Relaxed structures from a DFT study of interstitial H in amorphous In-Ga-Zn oxide (In:Ga:Zn = 3:2:1)

They can include metastable forms and reference structures, such as a clean host or a free molecule. Learned potentials proposed many of the starting structures, and made any amorphous part.

A periodic cell (Ga24HIn36O102Zn12, charge +1), relaxed in r2SCAN:
175
Lattice="12.9798 0 0 0 12.9798 0 0 0 12.9798" pbc="T T T"
O 2.396 3.371 0.049
Ga 0.252 7.57 0.013
O 6.677 9.517 0.032
O 3.648 11.286 0.025
O 1.905 6.801 0.147
O 4.564 4.987 0.305
Ga 10.111 1.054 0.622
In 8.112 3.222 0.575
In 8.287 7.497 0.599
O 0.478 9.318 0.607
In 10.976 5.079 0.724
In 4.561 2.91 0.78
O 4.355 8.582 0.811
O 8.269 1.047 0.91
Zn 4.109 12.935 1.048
O 8.964 5.47 1.122
O 10.214 2.86 1.228
Ga 0.974 3.712 1.181
O 12.085 6.862 1.234
O 11.273 12.775 1.256
Ga 5.405 9.965 1.429
In 9.907 10.794 1.352
Ga 5.745 5.799 1.512
In 0.396 0.361 1.62
Zn 2.935 7.572 1.627
O 2.513 0.908 1.758
O 9.394 8.7 1.904
O 6.789 4.141 2.031
O 5.483 11.763 1.954
O 0.094 2.356 2.08
O 1.213 11.394 2.102
O 5.433 1.421 2.174
H 2.711 10.445 2.397
In 7.156 0.131 2.473
O 1.578 4.868 2.543
O 4.307 6.371 2.637
O 6.994 6.805 2.589
In 0.107 9.456 2.707
O 4.091 3.525 2.798
O 11.446 4.829 2.916
O 3.4 9.967 2.898
O 11.271 10.453 2.872
O 8.68 11.619 2.923
O 1.571 7.846 3.02
In 11.326 2.784 3.145
In 0.067 6.252 3.063
O 6.064 9.508 3.145
In 8.252 5.205 3.243
Ga 3.245 5.029 3.382
In 3.364 1.667 3.465
Zn 6.095 2.887 3.548
Ga 10.12 8.19 3.571
O 10.333 1.016 3.78
O 12.974 0.059 3.903
O 11.945 7.969 3.899
In 5.706 7.619 3.991
In 4.639 11.306 3.974
Ga 1.464 11.863 3.978
In 10.934 12.037 4.124
O 7.446 1.411 4.208
O 9.48 6.55 4.324
In 7.673 10.269 4.298
O 9.33 3.696 4.412
O 3.045 12.69 4.36
O 0.911 10.263 4.598
In 2.548 8.915 4.702
O 6.45 11.913 4.713
Ga 9.097 1.852 4.814
O 6.619 4.372 4.887
Zn 10.906 5.206 4.897
O 9.31 9.215 4.905
O 4.799 1.841 5.023
O 1.908 2.357 4.953
O 4.001 7.493 5.02
Ga 0.36 1.379 5.19
O 3.198 4.842 5.234
O 12.911 5.599 5.208
O 12.108 2.718 5.289
O 6.666 8.54 5.665
O 3.94 10.298 5.661
Zn 12.666 7.531 5.755
In 6.325 0.567 6.02
In 1.24 4.135 6.044
Zn 8.517 7.767 6.103
O 11.021 11.538 6.142
In 4.991 3.668 6.181
Zn 3.034 1.093 6.282
O 1.505 7.927 6.277
In 8.245 4.164 6.394
O 1.079 0.277 6.492
O 9.421 1.909 6.628
In 3.414 6.541 6.719
O 10.429 4.748 6.82
O 7.871 6.146 6.941
O 11.097 7.754 6.881
O 6.682 2.42 6.95
O 4.465 12.961 7.186
Ga 5.841 8.703 7.33
Ga 4.248 11.125 7.258
O 7.82 12.542 7.255
O 3.583 2.676 7.423
In 11.254 2.845 7.433
In 10.614 9.774 7.541
In 12.544 12.232 7.468
Zn 1.434 9.295 7.584
O 0.4 2.935 7.74
O 5.029 5.241 7.699
O 2.054 5.318 7.694
O 8.551 9.286 7.683
O 4.079 8.22 7.792
O 5.915 10.49 7.85
Ga 9.482 0.28 7.898
Ga 10.854 6.232 7.9
O 12.712 10.226 8.091
O 11.31 0.807 8.183
O 2.705 10.671 8.198
Ga 7.782 10.958 8.285
Ga 6.691 5.864 8.391
O 7.92 4.022 8.549
Ga 7.227 2.306 8.72
O 6.508 7.721 8.74
O 9.733 11.52 8.692
Zn 4.26 1.057 8.904
Ga 0.91 1.764 9.033
In 3.144 4.009 8.98
O 12.201 5.703 8.996
Zn 0.989 6.346 9.057
O 8.672 1.267 9.317
O 9.654 6.635 9.272
O 1.483 8.18 9.281
O 0.741 12.847 9.291
O 10.752 3.347 9.582
Ga 2.168 11.686 9.63
O 5.839 1.749 9.711
O 2.623 1.965 9.72
In 8.278 8.278 9.676
O 10.683 9.01 9.74
In 3.5 8.484 9.784
O 7.821 10.329 10.147
In 9.09 4.828 10.219
In 12.812 9.494 10.184
O 3.73 12.448 10.158
O 7.177 5.775 10.252
O 1.473 4.917 10.381
Ga 9.776 2.063 10.549
Zn 10.017 10.804 10.595
O 0.165 2.125 10.734
O 4.126 4.219 10.718
In 12.424 4.291 10.734
Ga 10.702 7.333 10.875
O 4.815 9.612 10.938
O 1.679 10.409 10.865
In 12.358 0.131 11.136
O 4.178 7.021 11.148
O 11.868 11.155 11.094
O 12.453 7.762 11.347
Ga 4.588 11.403 11.413
In 5.845 4.958 11.53
O 10.729 5.517 11.53
Zn 5.961 1.253 11.556
O 8.807 3.259 11.554
O 9.074 7.889 11.663
O 10.553 0.961 11.759
In 2.263 1.676 11.791
O 6.213 12.223 11.779
Ga 7.433 10.845 11.908
In 2.819 5.379 11.957
Ga 5.229 8.177 12.22
O 9.168 11.099 12.45
O 1.005 0.023 12.507
O 4.186 1.232 12.474
O 6.301 3.029 12.458
O 12.739 4.29 12.901
O 6.422 6.744 12.889
In 1.619 10.908 12.921

A periodic cell (Ga24HIn36O102Zn12, charge +1), relaxed in HSE06:
175
Lattice="12.9798 0 0 0 12.9798 0 0 0 12.9798" pbc="T T T"
O 2.387 3.378 0.046
Ga 0.252 7.577 0.016
O 6.639 9.544 0.023
O 3.624 11.306 0.017
O 1.904 6.805 0.128
O 4.573 4.989 0.304
Ga 10.117 1.069 0.607
In 8.111 3.225 0.562
In 8.319 7.461 0.583
O 0.486 9.321 0.618
In 10.984 5.065 0.731
In 4.57 2.921 0.782
O 4.337 8.608 0.826
O 8.273 1.065 0.883
O 8.979 5.467 1.13
Zn 4.077 12.945 1.053
O 10.204 2.861 1.239
Ga 0.965 3.718 1.181
O 12.099 6.838 1.226
O 11.289 12.805 1.233
Ga 5.398 9.98 1.44
In 9.871 10.797 1.361
Ga 5.75 5.796 1.525
In 0.394 0.384 1.607
Zn 2.924 7.566 1.628
O 2.504 0.916 1.796
O 9.408 8.677 1.875
O 6.804 4.134 2.028
O 5.443 11.769 1.983
O 0.084 2.362 2.078
O 1.195 11.417 2.072
O 5.442 1.435 2.156
In 7.136 0.144 2.41
H 2.706 10.437 2.39
O 1.581 4.876 2.535
O 4.298 6.363 2.632
O 6.977 6.774 2.639
In 0.081 9.46 2.698
O 4.089 3.519 2.793
O 8.548 11.582 2.812
O 11.479 4.803 2.909
O 3.373 9.982 2.927
O 11.259 10.501 2.859
O 1.547 7.855 3.016
In 11.319 2.763 3.145
In 0.068 6.252 3.058
O 6.04 9.499 3.149
In 8.245 5.183 3.252
Ga 3.245 5.021 3.379
In 3.366 1.678 3.48
Zn 6.109 2.864 3.552
Ga 10.094 8.15 3.553
O 10.348 0.969 3.8
O 0.04 0.076 3.916
O 11.926 7.973 3.875
Ga 1.498 11.865 3.927
In 5.68 7.624 3.997
In 4.633 11.295 4
O 7.451 1.355 4.194
In 11.069 12.043 4.167
O 9.497 6.509 4.297
In 7.659 10.278 4.25
O 9.341 3.66 4.385
O 3.056 12.695 4.357
O 0.898 10.283 4.549
In 2.515 8.918 4.707
Ga 9.095 1.822 4.8
O 9.252 9.183 4.849
O 6.425 11.855 4.788
O 6.655 4.323 4.902
Zn 10.922 5.181 4.882
O 4.806 1.842 5.024
O 1.919 2.373 4.973
O 3.966 7.495 5.005
Ga 0.381 1.392 5.215
O 3.212 4.839 5.232
O 12.929 5.6 5.2
O 12.097 2.695 5.28
Zn 12.658 7.538 5.74
O 6.631 8.498 5.68
O 3.897 10.299 5.671
In 6.329 0.551 6.018
In 1.263 4.158 6.048
Zn 8.488 7.777 6.105
O 11.082 11.491 6.15
In 5.018 3.654 6.194
Zn 3.047 1.101 6.295
O 1.487 7.955 6.285
In 8.274 4.142 6.394
O 1.073 0.306 6.533
O 9.406 1.931 6.615
In 3.45 6.532 6.71
O 10.454 4.743 6.815
O 7.91 6.122 6.936
O 11.105 7.76 6.894
O 6.675 2.388 6.958
O 4.468 12.954 7.189
Ga 5.849 8.693 7.35
Ga 4.247 11.119 7.261
O 7.825 12.549 7.269
O 3.604 2.688 7.438
In 11.258 2.839 7.412
In 12.556 12.229 7.488
Zn 1.446 9.285 7.63
In 10.634 9.768 7.577
O 0.4 2.949 7.73
O 2.082 5.33 7.694
O 5.065 5.253 7.657
O 8.571 9.297 7.675
O 4.099 8.188 7.815
Ga 9.477 0.286 7.91
Ga 10.858 6.231 7.898
O 5.915 10.48 7.85
O 11.302 0.808 8.132
O 12.718 10.231 8.13
O 2.712 10.678 8.214
Ga 7.787 10.957 8.276
Ga 6.721 5.855 8.376
O 7.932 4.009 8.535
Ga 7.23 2.301 8.719
O 6.555 7.711 8.737
O 9.737 11.523 8.687
Zn 4.27 1.054 8.911
Ga 0.901 1.77 9.025
In 3.127 4.001 8.985
O 12.2 5.733 9.015
Zn 0.997 6.349 9.062
O 8.682 1.279 9.32
O 9.656 6.629 9.271
O 1.51 8.181 9.324
O 0.736 12.858 9.298
O 10.76 3.354 9.573
Ga 2.16 11.691 9.636
O 5.848 1.747 9.714
O 2.611 1.974 9.719
In 8.309 8.295 9.665
O 10.671 9.014 9.747
In 3.527 8.444 9.795
O 7.818 10.331 10.139
In 9.09 4.828 10.213
O 7.169 5.731 10.244
In 12.8 9.514 10.21
O 3.716 12.455 10.168
O 1.469 4.915 10.387
Ga 9.786 2.08 10.545
Zn 10.01 10.822 10.601
O 0.159 2.131 10.72
O 4.119 4.258 10.7
In 12.42 4.298 10.731
Ga 10.705 7.321 10.871
O 4.781 9.613 10.947
O 1.636 10.449 10.883
O 11.857 11.184 11.084
In 12.369 0.143 11.153
O 4.206 7.021 11.177
O 12.435 7.794 11.363
Ga 4.573 11.404 11.415
In 5.83 4.978 11.531
O 10.731 5.514 11.529
Zn 5.947 1.263 11.56
O 8.823 3.272 11.554
O 9.07 7.87 11.649
O 10.564 0.977 11.747
In 2.261 1.698 11.782
O 6.199 12.221 11.777
Ga 7.421 10.849 11.899
In 2.817 5.377 11.96
Ga 5.228 8.198 12.25
O 1.012 0.056 12.508
O 4.17 1.258 12.485
O 6.301 3.051 12.454
O 9.152 11.084 12.454
O 12.726 4.272 12.895
O 6.431 6.76 12.922
In 1.607 10.923 12.924

A periodic cell (Ga24In36O102Zn12), relaxed in r2SCAN:
174
Lattice="12.9798 0 0 0 12.9798 0 0 0 12.9798" pbc="T T T"
O 2.36 3.331 0.026
O 6.526 9.582 0.021
In 1.646 10.867 0.002
O 3.705 11.224 0.036
O 1.851 6.708 0.134
O 4.528 5.005 0.259
Ga 10.038 1.085 0.55
In 8.068 3.28 0.533
In 8.279 7.462 0.592
O 0.501 9.211 0.556
In 10.939 5.02 0.693
O 8.196 1.109 0.801
In 4.558 2.944 0.75
O 4.235 8.595 0.836
Zn 4.046 12.931 1.041
Ga 0.935 3.753 1.13
O 8.914 5.419 1.098
O 10.189 2.849 1.229
O 12.015 6.813 1.191
O 11.168 12.791 1.187
In 9.87 10.857 1.336
Ga 5.18 10.091 1.383
In 0.265 0.406 1.521
Ga 5.708 5.808 1.491
Zn 2.834 7.553 1.611
O 0.8 11.412 1.848
O 9.365 8.693 1.857
O 0.1 2.374 2.038
O 6.714 4.142 2.008
O 5.411 11.841 1.981
O 2.439 0.472 2.064
O 5.411 1.481 2.141
In 7.096 0.159 2.353
O 1.517 4.896 2.5
O 4.259 6.341 2.597
O 6.948 6.803 2.593
In 0.042 9.474 2.629
O 3.946 3.485 2.727
O 8.42 11.554 2.666
O 11.457 4.781 2.881
O 11.156 10.437 2.892
In 0.013 6.273 3.037
O 1.506 7.869 2.993
O 3.1 10.403 2.985
O 5.894 9.542 3.093
In 11.329 2.739 3.155
Ga 3.182 5.014 3.34
In 8.181 5.178 3.265
In 3.387 1.632 3.5
Zn 6.125 2.849 3.54
Ga 10.066 8.18 3.529
Ga 1.8 11.817 3.47
O 10.452 0.891 3.832
O 0.189 0.096 3.884
In 5.592 7.653 3.929
O 11.891 7.981 3.858
O 7.491 1.349 4.149
In 7.622 10.263 4.127
In 4.627 11.299 4.053
In 11.376 11.97 4.218
O 9.476 6.507 4.254
O 9.353 3.613 4.364
O 0.797 10.463 4.414
In 2.44 9.088 4.628
O 3.073 12.755 4.585
Ga 9.15 1.749 4.773
O 6.673 4.359 4.845
Zn 10.887 5.194 4.843
O 9.191 9.176 4.833
O 6.447 11.856 4.787
O 3.845 7.574 4.898
O 4.896 1.907 4.972
O 1.948 2.395 4.965
Ga 0.449 1.361 5.194
O 3.181 4.866 5.19
O 12.878 5.633 5.181
O 12.169 2.707 5.283
O 6.574 8.486 5.627
Zn 12.625 7.575 5.713
O 3.951 10.253 5.745
In 6.36 0.567 5.995
In 1.19 4.154 6.01
Zn 8.431 7.8 6.09
In 4.996 3.702 6.15
O 1.443 8.035 6.219
O 11.094 11.486 6.201
Zn 3.059 1.068 6.278
In 8.269 4.116 6.373
O 9.431 1.882 6.601
In 3.345 6.598 6.602
O 1.012 0.57 6.811
O 10.422 4.738 6.776
O 6.695 2.423 6.932
O 7.903 6.124 6.903
O 11.064 7.764 6.854
O 4.511 0.01 7.208
Ga 5.758 8.727 7.271
Ga 4.242 11.163 7.284
O 7.819 12.547 7.273
O 3.595 2.704 7.37
In 11.262 2.839 7.39
In 12.552 12.201 7.539
O 5.021 5.289 7.604
O 2.025 5.384 7.635
Zn 1.462 9.302 7.615
In 10.616 9.747 7.603
O 8.542 9.284 7.671
O 0.365 3.118 7.794
O 4.02 8.204 7.767
Ga 9.478 0.278 7.908
Ga 10.807 6.234 7.855
O 5.895 10.486 7.87
O 11.31 0.812 8.2
O 12.721 10.198 8.151
O 2.694 10.712 8.22
Ga 6.675 5.881 8.314
Ga 7.762 10.947 8.271
O 7.896 4.025 8.531
Ga 7.204 2.309 8.712
O 6.467 7.731 8.665
O 9.727 11.516 8.704
Ga 0.883 1.683 8.828
Zn 4.259 1.076 8.888
In 3.051 4.014 8.912
O 12.151 5.761 8.984
Zn 0.948 6.371 9.014
O 9.611 6.649 9.234
O 8.651 1.273 9.303
O 1.492 8.183 9.303
O 0.718 12.79 9.346
O 10.707 3.371 9.522
O 2.582 1.941 9.592
O 5.824 1.757 9.715
In 8.21 8.266 9.665
Ga 2.159 11.668 9.685
In 3.521 8.415 9.769
O 10.663 9.016 9.757
O 7.771 10.313 10.134
In 9.047 4.843 10.192
O 7.136 5.806 10.2
In 12.806 9.5 10.241
O 3.705 12.476 10.195
O 1.445 4.924 10.325
Ga 9.766 2.086 10.506
O 0.156 2.126 10.588
O 4.073 4.205 10.649
In 12.399 4.264 10.643
Zn 10.001 10.808 10.607
Ga 10.669 7.316 10.835
O 4.77 9.598 10.916
O 1.67 10.407 10.927
In 12.366 0.149 11.114
O 11.848 11.169 11.117
O 4.2 6.996 11.17
O 12.424 7.722 11.309
Ga 4.588 11.392 11.388
O 8.795 3.27 11.527
In 5.77 5.023 11.464
O 10.691 5.502 11.494
Zn 5.923 1.265 11.565
O 9.028 7.857 11.638
O 10.553 0.994 11.712
In 2.228 1.715 11.655
O 6.195 12.244 11.753
In 2.779 5.345 11.916
Ga 7.39 10.839 11.899
Ga 5.188 8.216 12.268
O 6.261 3.075 12.397
O 9.128 11.082 12.415
O 1.031 0.102 12.47
O 4.111 1.24 12.502
O 12.701 4.261 12.824
O 6.392 6.774 12.894
Ga 0.206 7.493 12.956

A periodic cell (Ga24HIn36O102Zn12, charge -1), relaxed in r2SCAN:
175
Lattice="12.9798 0 0 0 12.9798 0 0 0 12.9798" pbc="T T T"
O 2.353 3.276 0.015
O 1.884 6.723 0.122
O 3.68 11.266 0.136
O 4.47 4.981 0.258
In 8.329 7.43 0.422
Ga 10.04 1.088 0.547
In 8.063 3.295 0.492
H 6.311 10.464 0.512
O 0.518 9.208 0.572
In 4.542 2.943 0.744
In 10.96 5.026 0.696
O 8.195 1.121 0.767
O 4.419 8.563 0.804
Zn 4.042 0.02 1.107
O 8.934 5.387 1.068
O 10.197 2.845 1.224
Ga 0.975 3.716 1.17
O 12.041 6.81 1.194
O 11.182 12.795 1.163
In 9.849 10.812 1.313
In 0.264 0.397 1.547
Ga 5.717 5.776 1.493
Ga 4.926 10.22 1.524
Zn 2.929 7.552 1.553
O 9.346 8.658 1.79
O 0.829 11.412 1.862
O 6.731 4.124 2.002
O 2.434 0.485 2.131
O 5.469 1.556 2.112
O 0.125 2.356 2.082
O 5.312 11.981 2.23
In 7.099 0.178 2.311
O 1.535 4.876 2.529
O 4.266 6.331 2.594
O 6.94 6.784 2.621
In 0.056 9.466 2.623
O 3.925 3.466 2.744
O 8.435 11.589 2.672
O 11.171 10.444 2.85
O 11.486 4.76 2.881
O 1.559 7.852 2.94
O 3.234 10.366 2.908
In 0.044 6.276 3.023
In 11.338 2.731 3.155
In 8.192 5.177 3.22
O 5.867 9.577 3.155
Ga 3.202 5.016 3.358
Ga 1.854 11.818 3.449
Zn 6.151 2.84 3.549
Ga 10.056 8.13 3.457
In 3.395 1.633 3.574
O 10.452 0.905 3.78
O 11.899 7.984 3.821
O 0.201 0.08 3.907
In 5.63 7.655 3.947
In 7.624 10.282 4.099
O 7.506 1.276 4.184
O 9.534 6.447 4.162
In 4.647 11.301 4.186
In 11.358 11.988 4.169
O 9.347 3.561 4.442
O 0.905 10.428 4.359
In 2.473 9.021 4.582
O 3.076 12.733 4.627
O 9.163 9.131 4.731
Ga 9.167 1.69 4.81
O 6.675 4.365 4.822
Zn 10.919 5.198 4.822
O 3.878 7.536 4.917
O 4.935 1.913 4.999
O 1.964 2.353 5.044
O 6.466 11.743 5.027
O 3.184 4.843 5.211
O 12.887 5.65 5.167
Ga 0.451 1.312 5.251
O 12.215 2.713 5.305
Zn 12.611 7.597 5.702
O 6.541 8.479 5.684
O 3.876 10.223 5.796
In 6.367 0.557 6.034
In 1.191 4.17 5.99
O 11.123 11.51 6.134
In 5.032 3.71 6.183
Zn 8.434 7.947 6.159
O 1.439 8.027 6.183
In 8.263 4.205 6.321
Zn 3.005 1.076 6.383
O 9.639 1.631 6.609
In 3.402 6.572 6.641
O 10.443 4.753 6.759
O 10.983 7.791 6.75
O 0.995 0.537 6.876
O 6.816 2.412 6.901
O 8.011 6.198 6.874
O 4.494 0.012 7.24
Ga 5.712 8.69 7.31
Ga 4.19 11.171 7.309
O 3.676 2.715 7.441
In 11.314 2.909 7.378
O 7.802 12.517 7.42
O 5.169 5.393 7.473
O 8.593 9.476 7.533
O 2.005 5.431 7.645
Zn 1.482 9.302 7.571
In 10.652 9.766 7.599
In 12.414 12.199 7.655
O 0.459 3.233 7.844
Ga 10.656 6.312 7.799
Ga 9.471 0.239 7.919
O 4.022 8.156 7.851
O 5.79 10.446 7.943
O 12.77 10.175 8.103
Ga 7.59 10.876 8.225
Ga 6.776 5.961 8.296
O 2.712 10.675 8.292
O 11.707 1.097 8.381
O 7.94 4.061 8.487
Ga 7.254 2.342 8.707
O 6.603 7.805 8.671
O 10.328 11.752 8.683
Ga 0.634 1.609 8.824
Zn 4.234 1.141 8.918
In 2.775 3.914 8.93
Zn 0.866 6.39 8.991
O 11.977 6.089 9.08
O 9.48 6.678 9.192
O 8.73 1.32 9.27
O 1.474 8.185 9.265
O 0.671 12.694 9.446
O 2.447 1.86 9.541
O 10.737 3.441 9.507
O 5.867 1.753 9.688
O 10.753 9.008 9.678
Ga 2.153 11.661 9.723
In 3.44 8.478 9.835
In 8.11 8.271 10.036
O 8.013 10.481 10.027
In 9.053 4.877 10.209
O 7.111 5.795 10.202
In 12.825 9.5 10.216
O 1.345 4.948 10.329
O 3.646 12.533 10.282
Ga 9.837 2.122 10.482
O 3.976 4.191 10.585
Ga 10.887 7.179 10.596
Zn 10.037 10.79 10.59
O 0.144 2.102 10.695
In 12.4 4.187 10.743
O 1.71 10.35 10.945
O 4.669 9.66 10.975
O 4.229 6.987 11.143
In 12.339 0.085 11.173
O 12.539 7.705 11.29
O 11.86 11.087 11.259
In 5.701 4.991 11.424
Zn 5.949 1.244 11.549
O 8.785 3.26 11.483
O 10.773 5.403 11.475
Ga 4.551 11.434 11.458
In 2.227 1.652 11.626
O 9.377 7.688 11.629
O 10.545 0.996 11.704
O 6.21 12.214 11.652
In 2.752 5.326 11.907
O 7.038 8.844 11.928
Ga 7.341 10.733 11.898
Ga 5.297 8.158 12.188
O 6.244 3.07 12.365
O 9.085 11.025 12.419
O 1.037 0.065 12.503
O 4.124 1.218 12.505
O 12.742 4.259 12.896
O 6.438 6.566 12.918
Ga 0.226 7.499 12.957
In 1.609 10.878 12.968

A periodic cell (Ga24HIn36O102Zn12, charge -1), relaxed in HSE06:
175
Lattice="12.9798 0 0 0 12.9798 0 0 0 12.9798" pbc="T T T"
O 2.347 3.29 0.003
O 1.878 6.722 0.1
O 3.667 11.277 0.14
O 4.482 4.978 0.256
In 8.346 7.415 0.41
Ga 10.045 1.101 0.534
In 8.064 3.299 0.485
H 6.277 10.441 0.512
O 0.524 9.211 0.585
In 4.554 2.949 0.746
In 10.961 5.02 0.703
O 8.202 1.134 0.766
O 4.401 8.571 0.813
Zn 4.041 0.022 1.119
O 8.941 5.388 1.068
O 11.185 12.813 1.149
O 10.193 2.847 1.228
Ga 0.973 3.715 1.17
O 12.056 6.786 1.188
In 9.843 10.817 1.314
In 0.263 0.392 1.546
Ga 5.717 5.78 1.506
Ga 4.913 10.222 1.539
Zn 2.915 7.54 1.553
O 9.354 8.647 1.768
O 0.836 11.42 1.854
O 6.746 4.123 2.003
O 2.438 0.486 2.148
O 5.482 1.563 2.103
O 0.131 2.345 2.074
O 5.319 11.984 2.243
In 7.097 0.188 2.294
O 1.532 4.883 2.519
O 4.253 6.319 2.594
In 0.05 9.473 2.623
O 8.414 11.591 2.638
O 3.904 3.45 2.731
O 6.914 6.764 2.668
O 11.179 10.48 2.834
O 11.506 4.736 2.878
O 1.543 7.858 2.944
O 3.241 10.375 2.917
In 0.042 6.276 3.021
In 11.35 2.714 3.142
In 8.18 5.173 3.227
O 5.86 9.574 3.17
Ga 3.198 5.003 3.354
Ga 10.038 8.103 3.44
Ga 1.868 11.824 3.437
In 3.387 1.637 3.586
Zn 6.165 2.825 3.554
O 10.469 0.902 3.791
O 11.883 7.986 3.798
O 0.21 0.088 3.909
In 5.609 7.664 3.962
O 9.548 6.416 4.132
In 7.617 10.302 4.061
O 7.519 1.256 4.183
In 4.645 11.302 4.195
In 11.392 11.989 4.179
O 0.909 10.435 4.333
O 9.341 3.554 4.46
In 2.458 9.025 4.59
O 3.085 12.737 4.623
O 9.108 9.105 4.679
Ga 9.176 1.685 4.811
O 6.686 4.344 4.833
Zn 10.93 5.169 4.815
O 3.852 7.535 4.915
O 4.938 1.914 4.996
O 6.463 11.733 5.032
O 1.964 2.359 5.051
O 3.187 4.837 5.207
O 12.899 5.647 5.157
Ga 0.455 1.318 5.256
O 12.211 2.707 5.302
Zn 12.601 7.601 5.684
O 6.504 8.429 5.711
O 3.86 10.23 5.793
In 6.363 0.55 6.026
In 1.204 4.18 5.993
O 11.171 11.49 6.128
In 5.045 3.694 6.193
Zn 8.409 7.966 6.159
O 1.418 8.057 6.186
In 8.272 4.211 6.316
Zn 3 1.071 6.389
O 9.655 1.611 6.606
In 3.427 6.558 6.637
O 10.46 4.748 6.767
O 10.983 7.803 6.753
O 0.991 0.532 6.87
O 6.818 2.394 6.9
O 8.04 6.193 6.874
O 4.491 0.002 7.24
Ga 5.712 8.671 7.336
Ga 4.186 11.161 7.311
In 11.325 2.906 7.373
O 5.2 5.392 7.446
O 7.779 12.521 7.43
O 3.683 2.718 7.451
O 8.607 9.509 7.492
O 2.028 5.433 7.648
Zn 1.469 9.3 7.602
In 10.66 9.77 7.608
In 12.409 12.211 7.668
O 0.472 3.232 7.826
Ga 10.649 6.321 7.793
Ga 9.444 0.241 7.915
O 4.031 8.123 7.872
O 5.786 10.431 7.942
O 12.763 10.193 8.134
Ga 7.585 10.869 8.21
Ga 6.802 5.948 8.291
O 2.715 10.676 8.301
O 11.733 1.114 8.381
O 7.949 4.056 8.47
Ga 7.254 2.343 8.7
O 6.636 7.792 8.675
O 10.324 11.769 8.658
Ga 0.637 1.619 8.831
Zn 4.238 1.135 8.921
In 2.773 3.913 8.934
Zn 0.869 6.387 8.998
O 11.971 6.134 9.076
O 9.476 6.67 9.193
O 8.736 1.334 9.265
O 1.483 8.185 9.295
O 0.68 12.709 9.447
O 10.751 3.447 9.512
O 2.452 1.873 9.557
O 5.875 1.753 9.686
O 10.739 9.016 9.677
Ga 2.15 11.66 9.727
In 3.448 8.447 9.844
In 8.111 8.265 10.05
O 8.015 10.469 10.009
In 9.064 4.875 10.205
O 7.111 5.758 10.198
In 12.809 9.517 10.23
O 1.335 4.941 10.335
O 3.642 12.527 10.29
Ga 9.843 2.131 10.477
O 3.977 4.238 10.568
Ga 10.892 7.175 10.583
Zn 10.032 10.798 10.581
O 0.15 2.106 10.698
In 12.403 4.177 10.766
O 4.633 9.656 10.986
O 1.673 10.379 10.959
In 12.351 0.097 11.174
O 4.243 6.992 11.162
O 11.847 11.115 11.237
O 12.515 7.742 11.307
In 5.697 5.008 11.433
Zn 5.935 1.25 11.545
O 8.799 3.27 11.484
O 10.784 5.402 11.471
Ga 4.54 11.427 11.467
In 2.223 1.658 11.635
O 9.366 7.666 11.617
O 10.558 1.011 11.696
O 6.204 12.196 11.655
In 2.753 5.321 11.908
O 7.028 8.852 11.913
Ga 7.344 10.73 11.876
Ga 5.29 8.175 12.208
O 6.248 3.086 12.365
O 9.076 11.012 12.424
O 1.033 0.084 12.508
O 4.118 1.235 12.515
O 12.722 4.232 12.905
O 6.444 6.585 12.944
Ga 0.225 7.508 12.959
In 1.609 10.881 12.974
